Relaxed structures: HfTe3Se

In HfTe3Se, every Hf atom was replaced by Ti, Zr or Ta. Each began in the structure of HfTe3Se, and the atoms and the lattice relaxed within its symmetry.

HfTe3Se (Ama2), relaxed in optB88-vdW (CP2K):
{"group": "Ama2", "cell": {"a": 7.22, "b": 9.442, "c": 9.02}, "sites": [["Hf", "4a", 0, 0, 0.0044], ["Se", "4b", 0.25, 0.2918, 0.5945], ["Te", "4b", 0.25, 0.107, 0.2439], ["Te", "4b", 0.25, 0.2388, 0.9016], ["Te", "4b", 0.25, 0.4158, 0.2556]]}

TiTe3Se (Ama2), relaxed in PBEsol (our DFT code):
{"group": "Ama2", "cell": {"a": 6.62, "b": 9.064, "c": 8.696}, "sites": [["Se", "4b", 0.25, 0.2884, 0.5922], ["Te", "4b", 0.25, 0.0988, 0.2458], ["Te", "4b", 0.25, 0.2387, 0.9044], ["Te", "4b", 0.25, 0.4141, 0.2541], ["Ti", "4a", 0, 0, 0.0036]]}

TiTe3Se (Ama2), relaxed in HSE06 (our DFT code):
{"group": "Ama2", "cell": {"a": 6.935, "b": 9.139, "c": 8.732}, "sites": [["Se", "4b", 0.25, 0.2942, 0.5939], ["Te", "4b", 0.25, 0.1049, 0.2386], ["Te", "4b", 0.25, 0.236, 0.9022], ["Te", "4b", 0.25, 0.4165, 0.2614], ["Ti", "4a", 0, 0, 0.0038]]}

TiTe3Se (Ama2), relaxed in optB88-vdW (CP2K):
{"group": "Ama2", "cell": {"a": 6.954, "b": 9.292, "c": 8.878}, "sites": [["Se", "4b", 0.25, 0.294, 0.5914], ["Te", "4b", 0.25, 0.1018, 0.2425], ["Te", "4b", 0.25, 0.2367, 0.9049], ["Te", "4b", 0.25, 0.4171, 0.2573], ["Ti", "4a", 0, 0, 0.0039]]}

ZrTe3Se (Ama2), relaxed in PBEsol (our DFT code):
{"group": "Ama2", "cell": {"a": 7.058, "b": 9.166, "c": 8.804}, "sites": [["Se", "4b", 0.25, 0.284, 0.5962], ["Te", "4b", 0.25, 0.1043, 0.2491], ["Te", "4b", 0.25, 0.2431, 0.9009], ["Te", "4b", 0.25, 0.4132, 0.2504], ["Zr", "4a", 0, 0, 0.0035]]}

ZrTe3Se (Ama2), relaxed in HSE06 (our DFT code):
{"group": "Ama2", "cell": {"a": 7.253, "b": 9.322, "c": 8.914}, "sites": [["Se", "4b", 0.25, 0.2903, 0.5996], ["Te", "4b", 0.25, 0.1112, 0.2415], ["Te", "4b", 0.25, 0.2394, 0.8974], ["Te", "4b", 0.25, 0.4137, 0.2571], ["Zr", "4a", 0, 0, 0.0044]]}

ZrTe3Se (Ama2), relaxed in optB88-vdW (CP2K):
{"group": "Ama2", "cell": {"a": 7.258, "b": 9.432, "c": 9.023}, "sites": [["Se", "4b", 0.25, 0.2883, 0.5957], ["Te", "4b", 0.25, 0.1064, 0.2464], ["Te", "4b", 0.25, 0.2408, 0.9009], ["Te", "4b", 0.25, 0.4146, 0.253], ["Zr", "4a", 0, 0, 0.004]]}

TaTe3Se (Ama2), relaxed in PBEsol (our DFT code):
{"group": "Ama2", "cell": {"a": 6.663, "b": 9.176, "c": 8.834}, "sites": [["Se", "4b", 0.25, 0.2894, 0.589], ["Ta", "4a", 0, 0, 0.003], ["Te", "4b", 0.25, 0.0992, 0.2455], ["Te", "4b", 0.25, 0.2364, 0.9066], ["Te", "4b", 0.25, 0.415, 0.2559]]}

TaTe3Se (Ama2), relaxed in HSE06 (our DFT code):
{"group": "Ama2", "cell": {"a": 6.729, "b": 9.26, "c": 8.877}, "sites": [["Se", "4b", 0.25, 0.2914, 0.5922], ["Ta", "4a", 0, 0, 0.0027], ["Te", "4b", 0.25, 0.1019, 0.2425], ["Te", "4b", 0.25, 0.2342, 0.9045], ["Te", "4b", 0.25, 0.413, 0.2581]]}

TaTe3Se (Ama2), relaxed in optB88-vdW (CP2K):
{"group": "Ama2", "cell": {"a": 6.788, "b": 9.404, "c": 9.083}, "sites": [["Se", "4b", 0.25, 0.2928, 0.5882], ["Ta", "4a", 0, 0, 0.003], ["Te", "4b", 0.25, 0.0997, 0.244], ["Te", "4b", 0.25, 0.235, 0.9079], ["Te", "4b", 0.25, 0.4156, 0.2569]]}

TiTe3Se (Ama2), held on the lattice of HfTe3Se, relaxed in r2SCAN (our DFT code):
{"group": "Ama2", "cell": {"a": 7.248, "b": 9.399, "c": 8.966}, "sites": [["Se", "4b", 0.25, 0.3052, 0.5945], ["Te", "4b", 0.25, 0.1114, 0.2296], ["Te", "4b", 0.25, 0.2309, 0.9033], ["Te", "4b", 0.25, 0.4213, 0.2677], ["Ti", "4a", 0, 0, 0.0049]]}

TiTe3Se (Ama2), held on the lattice of HfTe3Se, relaxed in PBEsol (our DFT code):
{"group": "Ama2", "cell": {"a": 7.059, "b": 9.183, "c": 8.792}, "sites": [["Se", "4b", 0.25, 0.2982, 0.5918], ["Te", "4b", 0.25, 0.1029, 0.2366], ["Te", "4b", 0.25, 0.2332, 0.9047], ["Te", "4b", 0.25, 0.4176, 0.2632], ["Ti", "4a", 0, 0, 0.0037]]}

TiTe3Se (Ama2), held on the lattice of HfTe3Se, relaxed in HSE06 (our DFT code):
{"group": "Ama2", "cell": {"a": 7.218, "b": 9.332, "c": 8.916}, "sites": [["Se", "4b", 0.25, 0.3037, 0.5956], ["Te", "4b", 0.25, 0.112, 0.2292], ["Te", "4b", 0.25, 0.2323, 0.9014], ["Te", "4b", 0.25, 0.4207, 0.2687], ["Ti", "4a", 0, 0, 0.0051]]}

TiTe3Se (Ama2), held on the lattice of HfTe3Se, relaxed in optB88-vdW (CP2K):
{"group": "Ama2", "cell": {"a": 7.22, "b": 9.442, "c": 9.02}, "sites": [["Se", "4b", 0.25, 0.3014, 0.5916], ["Te", "4b", 0.25, 0.1053, 0.2352], ["Te", "4b", 0.25, 0.2329, 0.9047], ["Te", "4b", 0.25, 0.4195, 0.2641], ["Ti", "4a", 0, 0, 0.0045]]}
